Relaxed crystal structures

MoBe4C3 (P63/mmc), relaxed in r2SCAN:
{"group": "P6_3/mmc", "cell": {"a": 3.011, "c": 15.395}, "sites": [["Mo", "2d", "2/3", "1/3", 0.25], ["C", "2a", 0, 0, 0], ["C", "4f", "1/3", "2/3", 0.1598], ["Be", "4f", "1/3", "2/3", 0.0404], ["Be", "4e", 0, 0, 0.1239]]}

MoBe4C3 (R-3m), relaxed in r2SCAN:
{"group": "R-3m", "cell": {"a": 3.034, "c": 22.996}, "sites": [["Mo", "3b", 0, 0, 0.5], ["C", "3a", 0, 0, 0], ["C", "6c", 0, 0, 0.2272], ["Be", "6c", 0, 0, 0.3065], ["Be", "6c", 0, 0, 0.0837]]}

TiMoBe4C4 (P63/mmc), relaxed in r2SCAN:
{"group": "P6_3/mmc", "cell": {"a": 3.023, "c": 20.439}, "sites": [["Ti", "2a", 0, 0, 0], ["Mo", "2b", 0, 0, 0.25], ["C", "4f", "1/3", "2/3", 0.0643], ["C", "4f", "2/3", "1/3", 0.1828], ["Be", "4f", "2/3", "1/3", 0.0912], ["Be", "4f", "1/3", "2/3", 0.1552]]}

NbMoBe4C4 (P63/mmc), relaxed in r2SCAN:
{"group": "P6_3/mmc", "cell": {"a": 3.039, "c": 20.85}, "sites": [["Nb", "2a", 0, 0, 0], ["Mo", "2b", 0, 0, 0.25], ["C", "4f", "1/3", "2/3", 0.0688], ["C", "4f", "2/3", "1/3", 0.1841], ["Be", "4f", "2/3", "1/3", 0.0941], ["Be", "4f", "1/3", "2/3", 0.1574]]}

Be4MoN4 (P63/mmc), relaxed in r2SCAN:
{"group": "P6_3/mmc", "cell": {"a": 2.866, "c": 19.642}, "sites": [["Mo", "2b", 0, 0, 0.25], ["N", "4f", "1/3", "2/3", 0.0553], ["N", "4f", "2/3", "1/3", 0.1819], ["Be", "4f", "2/3", "1/3", 0.036], ["Be", "4f", "1/3", "2/3", 0.1332]]}

CrBe2C2 (P63/mmc), relaxed in r2SCAN:
{"group": "P6_3/mmc", "cell": {"a": 2.932, "c": 9.918}, "sites": [["Cr", "2b", 0, 0, 0.25], ["C", "4f", "1/3", "2/3", 0.1229], ["Be", "4f", "2/3", "1/3", 0.0675]]}

CrBe2C2 (P63/mmc), no spin, relaxed in r2SCAN:
{"group": "P6_3/mmc", "cell": {"a": 2.91, "c": 9.907}, "sites": [["Cr", "2b", 0, 0, 0.25], ["C", "4f", "1/3", "2/3", 0.123], ["Be", "4f", "2/3", "1/3", 0.0674]]}

Be3Ti2N4 (P63/mmc), relaxed in r2SCAN:
{"group": "P6_3/mmc", "cell": {"a": 2.923, "c": 19.551}, "sites": [["N", "2a", 0, 0, 0], ["Ti", "4f", "1/3", "2/3", 0.0604], ["N", "4f", "2/3", "1/3", 0.1296], ["Be", "4e", 0, 0, 0.1651], ["N", "2b", 0, 0, 0.25], ["Be", "2d", "2/3", "1/3", 0.25]]}

Be3MoN3 (P63/mmc), relaxed in r2SCAN:
{"group": "P6_3/mmc", "cell": {"a": 2.835, "c": 15.406}, "sites": [["Mo", "2a", 0, 0, 0], ["N", "4f", "1/3", "2/3", 0.097], ["Be", "4f", "2/3", "1/3", 0.1409], ["N", "2d", "2/3", "1/3", 0.25], ["Be", "2c", "1/3", "2/3", 0.25]]}
